Relaxed point defects in Ag2Ga2SeS3 (C2)

Each is one defect in a periodic cell, named by the atoms that it adds and removes. Nearby atoms may have rearranged, and its site needn't be the most stable one. Unless it was free, the lattice is the bulk crystal's, which may come from another functional.

Zn in place of one Ga atom (Ag12Ga11S18Se6Zn, charge -1), relaxed in r2SCAN:
48
Lattice="3.2289 -8.6473 5.1321 3.2289 8.6473 5.1321 -5.5389 0 10.3587" pbc="T T T"
S 1.072 -1.529 3.654
S 1.065 4.249 3.675
Ag -0.809 -0.004 4.479
Se 3.224 -4.561 5.127
Se 3.211 1.199 5.134
Ag 1.274 -2.913 5.806
Ag 1.266 2.921 5.818
S -0.578 1.349 6.66
Zn 3.698 -5.891 7.122
Ga 3.701 -0.104 7.085
Ga 3.703 5.699 7.094
S 1.809 -7.086 7.74
S 1.849 -1.309 7.716
S 1.87 4.474 7.747
Ga 0.019 -0.089 8.347
Ga 0.01 -5.901 8.359
Ga 0.01 5.665 8.361
S -1.7 -1.528 8.829
S 4.308 1.337 8.764
S -1.693 4.212 8.839
Ag 2.459 -2.885 9.625
Ag 2.485 2.881 9.647
Ag -3.515 0.045 9.696
Se 0.454 -4.552 10.314
Se 0.49 1.211 10.316
Se 0.455 6.976 10.328
Ag -1.511 -2.869 11.004
Ag 4.493 0.018 10.962
Ag -1.501 2.879 11.022
S 2.64 -1.55 11.802
S 2.634 4.224 11.818
S -3.314 1.326 11.851
Ga 0.929 -5.859 12.271
Ga 0.928 -0.108 12.282
Ga 0.923 5.663 12.288
S -0.92 -7.056 12.896
S -0.892 -1.33 12.924
S -0.928 4.481 12.913
Ga -2.758 -5.817 13.543
Ga -2.744 -0.094 13.496
Ga -2.796 5.668 13.571
S 1.48 1.345 13.968
Ag -0.363 -2.937 14.826
Ag -0.381 2.876 14.803
Se -2.281 7.016 15.496
Ag 1.707 0.013 16.133
S -0.123 -1.543 16.982
S -0.145 4.233 16.951

Zn in place of one Ga atom (Ag12Ga11S18Se6Zn, charge +1), relaxed in r2SCAN:
48
Lattice="3.2289 -8.6473 5.1321 3.2289 8.6473 5.1321 -5.5389 0 10.3587" pbc="T T T"
Zn 0.968 2.744 2.348
S 1.14 -1.503 3.604
S 1.083 4.331 3.883
Ag -0.666 -0.463 4.879
Se 2.728 -4.955 5.527
Ag 1.102 -2.806 5.739
Ag 1.328 2.796 5.897
S -0.618 1.339 6.626
S 1.905 -6.54 7
Ga 3.635 -0.178 7.051
Ga 3.706 5.678 7.099
S 1.781 -1.338 7.684
S 1.86 4.502 7.734
Ga -0.052 -5.699 8.158
Ga -0.033 -0.098 8.339
Ga -0.006 5.665 8.337
S -1.731 -1.543 8.838
S 4.17 1.236 8.754
S -1.724 4.189 8.776
Ag 2.355 2.826 9.536
Ag 2.387 -2.805 9.623
Ag -3.494 0.064 9.663
Se 0.477 -4.569 10.211
Se 0.423 1.207 10.289
Se 0.257 7.025 10.316
Ag 4.499 -0.079 10.942
Ag -1.486 -2.925 10.971
Ag -1.453 3.009 11.005
S 2.454 4.324 11.653
S 2.675 -1.53 11.784
S -3.152 1.294 11.834
S -3.33 -4.424 11.951
Ga 0.863 -5.874 12.199
Ga 0.953 -0.096 12.222
Ga 0.785 5.736 12.284
S -0.974 -7.039 12.943
S -0.825 -1.38 12.893
S -0.937 4.443 13.013
Ga -2.615 -0.109 13.509
Ga -2.907 -5.971 13.573
Ga -2.746 5.677 13.669
S 1.644 1.356 13.868
Ag 0.012 -2.687 14.855
Ag -0.177 2.852 14.895
Se -2.22 1.196 15.481
Se -2.202 7.051 15.541
Ag 1.531 0.132 16.144
S -0.16 -1.612 17.037

Zn in place of one Ga atom (Ag12Ga11S18Se6Zn, atomic moments summing to 0.8 μB), relaxed in r2SCAN:
48
Lattice="3.2289 -8.6473 5.1321 3.2289 8.6473 5.1321 -5.5389 0 10.3587" pbc="T T T"
S 1.046 -1.526 3.62
S 1.033 4.259 3.651
Ag -0.806 0.032 4.481
Se 3.174 -4.563 5.103
Se 3.203 1.199 5.117
Ag 1.244 -2.88 5.75
Ag 1.275 2.912 5.76
S -0.571 1.348 6.664
Zn 3.692 -5.892 7.105
Ga 3.684 -0.106 7.077
Ga 3.672 5.675 7.065
S 1.808 -7.1 7.717
S 1.841 -1.339 7.699
S 1.833 4.457 7.716
Ga 0.003 -5.912 8.341
Ga 0.006 -0.115 8.347
Ga -0.016 5.663 8.345
S -1.719 -1.545 8.823
S 4.292 1.321 8.765
S -1.742 4.222 8.836
Ag 2.423 -2.911 9.63
Ag 2.49 2.901 9.615
Ag -3.533 0.032 9.688
Se 0.439 -4.569 10.306
Se 0.506 1.203 10.297
Se 0.468 6.973 10.302
Ag -1.522 -2.889 10.991
Ag 4.489 -0.013 10.967
Ag -1.467 2.841 10.97
S 2.619 -1.555 11.776
S -3.318 1.335 11.825
S 2.631 4.22 11.804
Ga 0.916 -5.876 12.268
Ga 0.916 -0.102 12.278
Ga 0.904 5.655 12.268
S -0.936 -7.073 12.893
S -0.91 -1.332 12.898
S -0.953 4.462 12.878
Ga -2.788 -5.838 13.502
Ga -2.757 -0.092 13.48
Ga -2.805 5.669 13.537
S 1.483 1.33 13.974
Ag -0.418 -2.945 14.797
Ag -0.373 2.874 14.762
Se -2.291 7.008 15.471
Ag 1.728 -0.024 16.139
S -0.145 -1.55 16.943
S -0.166 4.221 16.924

Sb in place of one S atom (Ag12Ga12S17SbSe6, charge -1), loosely relaxed in r2SCAN:
48
Lattice="3.2289 -8.6473 5.1321 3.2289 8.6473 5.1321 -5.5389 0 10.3587" pbc="T T T"
S 1.109 4.263 3.588
S 1.173 -1.625 3.656
Ag -0.65 -0.164 4.734
Se 3.093 1.217 5.122
Ag 1.181 2.996 5.788
Ag 1.267 -2.969 5.868
S -0.567 1.383 6.744
Ga 3.742 -5.899 7.047
Ga 3.665 -0.081 7.047
Ga 3.699 5.695 7.076
Sb 1.842 -7.438 7.722
S 1.843 -1.307 7.721
S 1.846 4.506 7.719
Ga -0.055 -5.897 8.393
Ga 0.022 -0.079 8.399
Ga -0.009 5.692 8.366
S 4.257 1.383 8.698
S -1.714 -1.501 8.853
S -1.694 4.22 8.858
Ag 2.437 -2.964 9.576
Ag -3.539 0.059 9.705
Ag 2.514 3.002 9.653
Se 0.602 1.217 10.322
Se 0.418 7.002 10.338
Se 0.394 -4.515 10.353
Ag 4.346 -0.165 10.709
Ag -1.546 -2.856 11.028
Ag -1.323 2.899 10.975
S 2.52 -1.625 11.786
S -3.188 1.397 11.804
S 2.583 4.268 11.853
Ga 0.91 -5.834 12.28
Ga 0.918 -0.076 12.316
Ga 0.901 5.714 12.292
S -0.924 -7.063 12.9
S -0.925 -1.286 12.899
S -0.923 4.489 12.897
Ga -2.76 -5.834 13.518
Ga -2.767 -0.074 13.486
Ga -2.749 5.709 13.508
S 1.341 1.396 13.998
Ag -0.294 -2.852 14.773
Ag -0.52 2.904 14.823
Se -2.239 -4.517 15.444
Se -2.269 7.001 15.461
Ag 1.691 0.056 16.1
S -0.137 -1.501 16.949
S -0.156 4.223 16.942

Sb in place of one S atom (Ag12Ga12S17SbSe6, charge +1), loosely relaxed in r2SCAN:
48
Lattice="3.2289 -8.6473 5.1321 3.2289 8.6473 5.1321 -5.5389 0 10.3587" pbc="T T T"
S 1.045 -1.555 3.696
S 1.019 4.287 3.701
Ag -0.797 -0.007 4.503
Se 3.093 -4.444 5.141
Se 3.199 7.017 5.189
Ag 1.281 2.846 5.793
Ag 1.114 -2.835 5.893
S -0.601 1.348 6.661
Ga 3.65 -5.752 7.098
Ga 3.68 -0.088 7.116
Ga 3.72 5.666 7.142
S 1.828 -1.29 7.746
S 1.855 4.459 7.691
S 1.855 -7.03 7.781
Ga -0.043 -0.115 8.323
Ga 0.054 5.711 8.32
Ga -0.025 -5.872 8.358
S -1.725 -1.606 8.799
S 4.307 1.354 8.791
S -1.658 4.262 8.775
Ag -3.748 -0.163 9.314
Ag 2.431 2.852 9.573
Ag 2.395 -2.836 9.663
Se 0.439 -4.521 10.287
Se 0.499 1.133 10.326
Se 0.443 6.983 10.317
Ag -1.186 3.008 10.896
Ag -1.477 -2.821 11.03
Ag 4.454 0.123 10.999
Sb -3.193 1.296 11.507
S 2.687 -1.495 11.787
S 2.581 4.158 11.755
Ga 0.945 -5.822 12.229
Ga 0.904 5.617 12.234
Ga 0.927 -0.154 12.349
S -0.949 -6.974 12.836
S -0.976 4.437 12.921
S -0.813 -1.451 13.023
Ga -2.793 -5.788 13.551
Ga -2.681 -0.227 13.581
Ga -2.812 5.699 13.551
S 1.485 1.347 13.986
Ag -0.363 2.894 14.849
Ag -0.304 -3.039 14.943
Se -2.295 1.186 15.501
Ag 1.714 0.008 16.148
S -0.132 -1.523 16.996
S -0.119 4.262 16.96

Sb in place of one S atom (Ag12Ga12S17SbSe6, charge +3), loosely relaxed in r2SCAN:
48
Lattice="3.2289 -8.6473 5.1321 3.2289 8.6473 5.1321 -5.5389 0 10.3587" pbc="T T T"
S 1.135 -1.527 3.652
S 1.097 4.285 3.69
Ag -0.689 -0.316 4.714
Se 3.21 -4.589 5.207
Se 3.191 1.249 5.184
Ag 1.257 -2.862 5.783
Ag 1.238 2.941 5.855
S -0.599 1.354 6.593
Ga 3.927 -5.864 7.146
Ga 3.679 -0.088 7.117
Ga 3.713 5.672 7.088
Sb 1.851 -7.399 7.731
S 1.837 -1.31 7.717
S 1.849 4.515 7.718
Ga -0.251 -5.871 8.338
Ga 0.012 -0.07 8.324
Ga -0.026 5.669 8.343
S -1.693 -1.528 8.832
S 4.275 1.347 8.843
Ag 2.454 -2.855 9.643
Ag 2.466 2.961 9.597
Ag -3.445 0.062 9.673
Se 0.472 -4.575 10.245
Se 0.495 1.264 10.259
Se 0.341 7.004 10.321
Ag 4.399 -0.297 10.746
Ag -1.454 -2.884 10.944
Ag -1.41 2.976 10.914
S 2.549 -1.536 11.782
S -3.152 1.369 11.813
S 2.611 4.269 11.774
S -3.299 -4.397 11.882
Ga 0.887 -5.872 12.242
Ga 0.815 -0.056 12.235
Ga 0.885 5.688 12.284
S -0.929 -7.101 12.897
S -0.93 -1.343 12.899
S -0.923 4.448 12.909
Ga -2.667 -0.042 13.55
Ga -2.729 5.704 13.528
Ga -2.748 -5.875 13.564
S 1.455 -4.399 13.913
S 1.289 1.355 13.985
Ag -0.401 -2.89 14.848
Ag -0.448 2.957 14.897
Se -2.177 7.026 15.484
Ag 1.619 0.045 16.118
S -0.152 -1.533 16.966

Sb in place of one S atom (Ag12Ga12S17SbSe6, atomic moments summing to 0.6 μB), loosely relaxed in r2SCAN:
48
Lattice="3.2289 -8.6473 5.1321 3.2289 8.6473 5.1321 -5.5389 0 10.3587" pbc="T T T"
S 1.045 -1.565 3.689
Ag -0.778 0.014 4.478
Se 3.083 -4.456 5.124
Se 3.222 1.174 5.163
Se 3.202 6.998 5.155
Ag 1.259 2.859 5.774
Ag 1.118 -2.838 5.888
S -0.605 1.344 6.662
Ga 3.608 -5.787 7.085
Ga 3.694 -0.09 7.124
Ga 3.7 5.68 7.119
S 1.838 -1.289 7.736
S 1.847 4.459 7.684
S 1.791 -7.023 7.773
Ga 0.034 5.699 8.319
Ga -0.065 -5.86 8.373
Ga -0.004 -0.083 8.352
S 4.213 -4.366 8.81
S -1.672 -1.589 8.818
S 4.32 1.35 8.794
S -1.678 4.258 8.766
Ag -3.671 -0.159 9.334
Ag 2.471 2.896 9.573
Ag 2.392 -2.825 9.668
Se 0.433 -4.514 10.298
Se 0.543 1.175 10.323
Se 0.464 6.985 10.307
Ag -1.231 3.045 10.915
Ag 4.502 0.082 10.988
Ag -1.495 -2.824 11.052
Sb -3.219 1.33 11.544
S 2.68 -1.49 11.797
S 2.57 4.179 11.775
Ga 0.927 -5.836 12.234
Ga 0.917 -0.129 12.322
Ga 0.909 5.659 12.256
S -0.961 -6.992 12.813
S -0.944 4.479 12.939
S -0.82 -1.422 13.021
Ga -2.787 -5.797 13.529
Ga -2.701 -0.195 13.566
Ga -2.819 5.672 13.558
S 1.461 1.346 13.99
Ag -0.396 2.871 14.835
Ag -0.32 -3.032 14.934
Ag 1.707 -0.034 16.133
S -0.139 4.258 16.948
S -0.137 -1.542 17

Sb in place of one S atom (Ag12Ga12S17SbSe6, charge +2, atomic moments summing to 0.7 μB), loosely relaxed in r2SCAN:
48
Lattice="3.2289 -8.6473 5.1321 3.2289 8.6473 5.1321 -5.5389 0 10.3587" pbc="T T T"
S 1.143 -1.549 3.623
S 1.089 4.278 3.66
Ag -0.649 -0.316 4.736
Se 3.242 -4.568 5.176
Se 3.178 1.232 5.167
Ag 1.269 -2.872 5.766
Ag 1.235 2.954 5.822
S -0.582 1.348 6.614
Ga 3.891 -5.876 7.114
Ga 3.685 -0.101 7.095
Ga 3.712 5.662 7.066
Sb 1.858 -7.434 7.721
S 1.854 -1.33 7.711
S 1.859 4.498 7.712
Ga -0.203 -5.882 8.337
Ga 0.031 -0.094 8.334
Ga 0.001 5.66 8.362
S -1.688 -1.529 8.826
S 4.288 1.345 8.814
S -1.735 4.232 8.787
Ag 2.484 2.968 9.611
Ag 2.458 -2.864 9.655
Ag -3.443 0.064 9.679
Se 0.467 -4.569 10.255
Se 0.533 1.239 10.262
Se 0.368 6.993 10.33
Ag 4.367 -0.31 10.706
Ag -1.381 2.948 10.919
Ag -1.474 -2.882 10.953
S 2.558 -1.557 11.807
S -3.154 1.372 11.813
S 2.629 4.27 11.783
Ga 0.903 -5.869 12.241
Ga 0.842 -0.057 12.252
Ga 0.901 5.677 12.287
S -0.914 -7.092 12.895
S -0.916 -1.342 12.894
S -0.916 4.446 12.899
Ga -2.674 -0.053 13.531
Ga -2.731 5.688 13.51
Ga -2.734 -5.869 13.554
S 1.31 1.366 13.981
Ag -0.34 -2.885 14.83
Ag -0.459 2.948 14.881
Se -2.187 7.008 15.465
Ag 1.636 0.055 16.111
S -0.137 -1.53 16.962
S -0.082 4.238 17.002

Cu in place of one Ga atom (Ag12CuGa11S18Se6, charge -2), relaxed in r2SCAN:
48
Lattice="3.2289 -8.6473 5.1321 3.2289 8.6473 5.1321 -5.5389 0 10.3587" pbc="T T T"
S 1.042 4.241 3.634
S 1.056 -1.525 3.659
Ag -0.819 0.068 4.441
Se 3.193 1.181 5.11
Se 3.237 -4.619 5.164
Ag 1.305 -2.974 5.776
Ag 1.267 2.944 5.763
S -0.572 1.361 6.661
Ga 3.695 -0.1 7.067
Ga 3.689 5.72 7.091
Cu 3.699 -5.906 7.169
S 1.817 -7.054 7.704
S 1.839 -1.317 7.692
S 1.86 4.475 7.736
Ga 0.022 -0.093 8.336
Ga 0.02 -5.941 8.356
Ga 0.001 5.662 8.361
S 4.304 1.345 8.739
S -1.709 -1.521 8.82
S -1.697 4.21 8.848
Ag 2.503 -2.872 9.619
Ag 2.498 2.902 9.644
Ag -3.491 0.078 9.723
Se 0.462 -4.553 10.305
Se 0.503 1.208 10.308
Se 0.479 6.982 10.317
Ag -1.506 -2.889 10.99
Ag 4.482 0.042 10.962
Ag -1.532 2.842 11.037
S 2.627 -1.551 11.806
S 2.619 4.222 11.836
S -3.36 1.349 11.863
Ga 0.923 -5.853 12.269
Ga 0.912 -0.111 12.288
Ga 0.91 5.66 12.285
S -0.926 -7.05 12.882
S -0.896 -1.348 12.918
S -0.95 4.499 12.897
Ga -2.762 -0.09 13.44
Ga -2.757 -5.775 13.552
Ga -2.84 5.663 13.596
S 1.444 1.346 13.976
Ag -0.426 -2.962 14.829
Ag -0.423 2.89 14.785
Se -2.282 7.042 15.496
Ag 1.719 -0.01 16.133
S -0.169 4.245 16.931
S -0.129 -1.542 16.98

Cu in place of one Ga atom (Ag12CuGa11S18Se6, atomic moments summing to 1.6 μB), relaxed in r2SCAN:
48
Lattice="3.2289 -8.6473 5.1321 3.2289 8.6473 5.1321 -5.5389 0 10.3587" pbc="T T T"
S 1.05 -1.515 3.643
S 1.034 4.253 3.666
Ag -0.831 0.05 4.438
Se 3.215 1.216 5.122
Se 3.218 -4.626 5.185
Ag 1.314 -2.895 5.746
Ag 1.269 2.926 5.786
S -0.576 1.349 6.657
Ga 3.686 -0.094 7.086
Ga 3.681 5.686 7.089
Cu 3.788 -5.873 7.178
S 1.875 -7.016 7.704
S 1.848 -1.328 7.711
S 1.837 4.464 7.732
Ga 0.006 -0.11 8.34
Ga 0.037 -5.875 8.351
Ga -0.018 5.665 8.361
S -1.723 -1.54 8.818
S 4.296 1.326 8.781
S -1.744 4.227 8.844
Ag 2.459 -2.889 9.642
Ag 2.489 2.903 9.645
Ag -3.537 0.008 9.712
Se 0.449 -4.539 10.324
Se 0.493 1.209 10.304
Se 0.46 6.996 10.309
Ag -1.524 -2.877 10.998
Ag 4.487 0.027 11.021
Ag -1.495 2.828 10.992
S 2.638 -1.536 11.799
S -3.356 1.341 11.807
S 2.652 4.246 11.805
Ga 0.915 -5.871 12.272
Ga 0.921 -0.097 12.286
Ga 0.912 5.659 12.265
S -0.929 -7.083 12.896
S -0.916 -1.317 12.911
S -0.947 4.467 12.884
Ga -2.766 -5.842 13.543
Ga -2.762 -0.067 13.481
Ga -2.801 5.669 13.555
S 1.507 1.355 13.963
Ag -0.456 -2.939 14.813
Ag -0.355 2.897 14.789
Se -2.305 7.013 15.494
Ag 1.689 -0.007 16.121
S -0.147 -1.553 16.958
S -0.153 4.23 16.967

Cu in place of one Ga atom (Ag12CuGa11S18Se6, charge +2, atomic moments summing to 1.6 μB), loosely relaxed in r2SCAN:
48
Lattice="3.2289 -8.6473 5.1321 3.2289 8.6473 5.1321 -5.5389 0 10.3587" pbc="T T T"
S -0.274 1.119 2.255
S 1.117 -1.793 3.795
S 1.06 4.329 3.762
Ag -0.632 -0.101 4.483
Se 3.209 1.232 5.106
Ag 1.232 2.894 5.827
Ag 1.307 -3.038 6.028
S -0.633 1.353 6.592
Cu 3.876 -5.532 7.138
Ga 3.677 -0.028 7.116
Ga 3.71 5.594 7.11
S 1.82 -1.236 7.721
S 1.804 4.478 7.711
Ga -0.055 -0.071 8.303
Ga -0.012 5.751 8.282
Ga -0.705 -5.519 8.58
S -1.718 -1.562 8.805
S 4.26 1.401 8.824
Ag 2.58 -2.678 9.635
Ag -3.504 -0.004 9.648
Ag 2.298 2.83 9.579
Se 0.574 -4.511 10.239
Se 0.451 7.076 10.246
Se 0.273 1.265 10.293
Ag -1.346 3.242 10.823
Ag 4.596 -0.055 10.876
Ag -1.496 -2.973 10.954
S 2.657 -1.378 11.772
S 2.503 4.209 11.767
S -3.812 1.046 11.975
Ga 0.887 -5.851 12.234
Ga 0.831 -0.056 12.204
Ga 0.836 5.758 12.196
S -0.968 -1.326 12.821
S -0.917 -7.035 12.948
S -0.953 4.475 12.899
Ga -2.77 -5.812 13.57
Ga -2.786 5.692 13.591
Ga -2.803 -0.271 13.658
S 1.43 -4.273 13.816
S 1.509 1.2 14.036
Ag -0.277 2.837 14.745
Ag -0.407 -2.746 14.836
Se -2.253 -4.499 15.501
Se -2.186 6.972 15.525
Ag 1.701 -0.043 16.3
S -0.135 4.163 16.928
S -0.175 -1.524 17.028

Cu in place of one Ga atom (Ag12CuGa11S18Se6, charge -1, atomic moments summing to 0.8 μB), relaxed in r2SCAN:
48
Lattice="3.2289 -8.6473 5.1321 3.2289 8.6473 5.1321 -5.5389 0 10.3587" pbc="T T T"
S 1.074 -1.522 3.645
S 1.047 4.247 3.656
Ag -0.81 0.061 4.417
Se 3.211 1.205 5.125
Se 3.224 -4.648 5.17
Ag 1.311 -2.942 5.737
Ag 1.264 2.927 5.782
S -0.577 1.34 6.656
Ga 3.695 -0.109 7.075
Ga 3.689 5.699 7.084
Cu 3.751 -5.893 7.171
S 1.829 -7.023 7.69
S 1.848 -1.339 7.694
S 1.858 4.468 7.736
Ga 0.022 -0.113 8.338
Ga 0.013 -5.917 8.356
Ga 0 5.66 8.362
S -1.702 -1.541 8.831
S 4.297 1.321 8.762
S -1.717 4.221 8.843
Ag 2.484 -2.879 9.639
Ag 2.498 2.902 9.645
Ag -3.504 0.043 9.695
Se 0.47 -4.562 10.312
Se 0.517 1.196 10.302
Se 0.488 6.984 10.311
Ag -1.491 -2.899 11.002
Ag 4.49 0.019 10.989
Ag -1.484 2.826 11.003
S 2.634 -1.548 11.807
S -3.345 1.358 11.817
S 2.642 4.231 11.822
Ga 0.927 -5.867 12.273
Ga 0.918 -0.108 12.29
Ga 0.918 5.659 12.279
S -0.923 -7.071 12.884
S -0.915 -1.326 12.916
S -0.935 4.472 12.887
Ga -2.765 -5.835 13.538
Ga -2.755 -0.052 13.463
Ga -2.805 5.651 13.58
S 1.472 1.338 13.977
Ag -0.438 -2.956 14.818
Ag -0.377 2.899 14.795
Se -2.28 7.023 15.491
Ag 1.72 -0.03 16.132
S -0.135 -1.561 16.975
S -0.15 4.234 16.961

Cu in place of one Ga atom (Ag12CuGa11S18Se6, charge +1, atomic moments summing to 2.4 μB), relaxed in r2SCAN:
48
Lattice="3.2289 -8.6473 5.1321 3.2289 8.6473 5.1321 -5.5389 0 10.3587" pbc="T T T"
S 1.058 4.216 3.639
S 1.042 -1.513 3.655
Ag -0.857 0.033 4.443
Se 3.217 1.212 5.147
Se 3.234 -4.614 5.198
Ag 1.338 -2.885 5.754
Ag 1.264 2.937 5.795
S -0.576 1.34 6.642
Ga 3.689 -0.099 7.111
Ga 3.697 5.675 7.103
Cu 3.732 -5.918 7.17
S 1.853 -7.035 7.709
S 1.854 -1.344 7.731
S 1.84 4.457 7.729
Ga -0.003 -5.876 8.317
Ga -0.002 -0.12 8.33
Ga -0.019 5.658 8.357
S -1.74 -1.541 8.829
S 4.295 1.326 8.811
S -1.751 4.219 8.843
Ag 2.488 -2.93 9.634
Ag 2.467 2.894 9.647
Ag -3.56 0.027 9.744
Se 0.473 -4.564 10.298
Se 0.48 1.206 10.292
Se 0.434 6.994 10.307
Ag -1.492 -2.905 10.976
Ag 4.484 0 11.028
Ag -1.497 2.815 10.982
S 2.632 -1.548 11.786
S -3.341 1.349 11.845
S 2.658 4.26 11.784
Ga 0.912 -5.884 12.272
Ga 0.908 -0.105 12.273
Ga 0.909 5.661 12.26
S -0.93 -7.094 12.905
S -0.922 -1.335 12.902
S -0.933 4.437 12.88
Ga -2.75 -0.082 13.516
Ga -2.774 5.653 13.54
Ga -2.767 -5.853 13.557
S 1.487 1.35 13.954
Ag -0.444 -2.929 14.823
Ag -0.37 2.892 14.817
Se -2.301 6.995 15.498
Ag 1.669 0.007 16.111
S -0.143 -1.556 16.965
S -0.128 4.227 16.976

As in place of one S atom (Ag12AsGa12S17Se6, charge +1), loosely relaxed in r2SCAN:
48
Lattice="3.2289 -8.6473 5.1321 3.2289 8.6473 5.1321 -5.5389 0 10.3587" pbc="T T T"
Ga 0.827 2.662 2.398
S 1.114 -1.482 3.591
S 1.152 4.318 3.848
Ag -0.683 -0.4 4.835
Se 2.781 -4.978 5.509
Ag 1.128 -2.822 5.709
Ag 1.319 2.805 5.918
S -0.621 1.354 6.627
As 1.886 -6.809 7.052
Ga 3.628 -0.173 7.063
Ga 3.705 5.668 7.099
S 1.783 -1.356 7.674
S 1.848 4.51 7.734
Ga -0.006 -5.74 8.21
Ga -0.024 -0.099 8.328
Ga -0.022 5.681 8.327
S 4.157 1.26 8.738
S -1.763 -1.484 8.831
S -1.752 4.223 8.78
Ag 2.376 -2.882 9.588
Ag 2.396 2.898 9.594
Ag -3.495 0.163 9.764
Se 0.424 -4.55 10.261
Se 0.477 1.205 10.268
Se 0.267 7.043 10.298
Ag 4.483 -0.225 10.804
Ag -1.544 -2.905 10.935
Ag -1.317 3.04 10.937
S 2.493 4.35 11.714
S 2.623 -1.559 11.757
S -3.069 1.417 11.908
S -3.333 -4.427 11.97
Ga 0.854 -5.864 12.221
Ga 0.947 -0.075 12.232
Ga 0.822 5.766 12.271
S -0.966 -7.067 12.942
S -0.86 -1.358 12.851
S -0.898 4.445 12.974
Ga -2.623 -0.112 13.542
Ga -2.871 -5.973 13.594
Ga -2.675 5.698 13.599
S 1.56 1.392 13.877
Ag -0.03 -2.63 14.821
Ag -0.228 2.902 14.92
Se -2.241 1.197 15.495
Se -2.148 7.02 15.511
Ag 1.531 0.154 16.102
S -0.153 -1.587 17.02

As in place of one S atom (Ag12AsGa12S17Se6, charge +3), relaxed in r2SCAN:
48
Lattice="3.2289 -8.6473 5.1321 3.2289 8.6473 5.1321 -5.5389 0 10.3587" pbc="T T T"
As -0.432 0.993 2.301
S 1.101 -1.745 3.757
S 1.03 4.345 3.777
Ag -0.626 -0.191 4.601
Ag 1.255 2.818 5.829
Ag 1.267 -3.039 5.981
S -0.657 1.349 6.585
Ga 3.476 -5.372 7.105
Ga 3.662 -0.031 7.11
Ga 3.712 5.577 7.095
S 1.804 -1.245 7.681
S 1.821 4.457 7.683
Ga -0.067 -0.092 8.292
Ga 0.017 5.706 8.303
Ga -0.724 -5.512 8.596
S -1.737 -1.569 8.809
S 4.241 1.402 8.85
Ag 2.293 2.865 9.589
Ag 2.572 -2.581 9.66
Ag -3.37 0.087 9.75
Se 0.612 -4.52 10.224
Se 0.299 1.241 10.276
Se 0.426 7.049 10.267
Ag 4.551 -0.209 10.749
Ag -1.456 -2.991 10.923
Ag -1.383 3.134 10.855
S 2.65 -1.401 11.818
S 2.495 4.21 11.777
S -3.783 1.157 12.029
Ga 0.873 -5.835 12.235
Ga 0.825 -0.05 12.208
Ga 0.812 5.733 12.211
S -0.959 -1.344 12.801
S -0.976 4.44 12.894
S -0.901 -7.048 12.992
Ga -2.773 -5.849 13.556
Ga -2.755 -0.259 13.646
Ga -2.77 5.705 13.553
S 1.477 -4.322 13.85
S 1.524 1.19 14.041
Ag -0.168 -2.626 14.807
Ag -0.236 2.855 14.755
Se -2.193 -4.349 15.377
Se -2.288 1.24 15.458
Se -2.113 6.968 15.5
Ag 1.705 -0.007 16.311
S -0.107 4.167 16.946
S -0.168 -1.498 17.033

As in place of one S atom (Ag12AsGa12S17Se6, charge +2, atomic moments summing to 0.7 μB), relaxed in r2SCAN:
48
Lattice="3.2289 -8.6473 5.1321 3.2289 8.6473 5.1321 -5.5389 0 10.3587" pbc="T T T"
S -0.199 1.249 2.207
S 1.106 4.308 3.709
S 1.117 -1.771 3.78
Ag -0.558 0.018 4.465
Se 3.145 -4.28 5.035
Se 3.238 6.996 5.208
Ag 1.238 2.8 5.814
Ag 1.115 -2.881 6.122
S -0.677 1.34 6.626
Ga 4.061 -5.394 6.877
Ga 3.687 -0.006 7.121
Ga 3.718 5.594 7.125
S 1.817 4.453 7.678
S 1.815 -1.163 7.785
Ga 0.023 5.731 8.319
Ga -0.086 -0.02 8.373
Ga -0.7 -5.53 8.622
S -1.711 -1.606 8.797
S 4.246 1.44 8.825
S -1.623 4.222 8.847
Ag -3.638 -0.138 9.403
Ag 2.59 -2.69 9.623
Ag 2.199 2.775 9.564
Se 0.531 7.096 10.235
Se 0.6 -4.494 10.262
Se 0.132 1.312 10.389
Ag -1.465 -2.938 10.982
Ag 4.511 0.084 10.951
Ag -2.09 2.931 11.154
S 2.671 -1.409 11.781
As -3.609 0.937 11.75
S 2.5 4.14 11.769
Ga 0.847 -0.071 12.218
Ga 0.869 5.731 12.155
Ga 0.923 -5.795 12.28
S -0.971 4.497 12.83
S -0.936 -6.958 12.931
S -0.836 -1.438 12.918
Ga -2.809 -5.772 13.532
Ga -2.739 5.747 13.589
Ga -2.696 -0.366 13.657
S 1.516 1.188 14.071
Ag -0.292 2.854 14.669
Ag -0.167 -2.891 14.888
Se -2.3 1.204 15.439
Ag 1.784 -0.072 16.339
S -0.141 4.181 16.874
S -0.16 -1.499 17.032
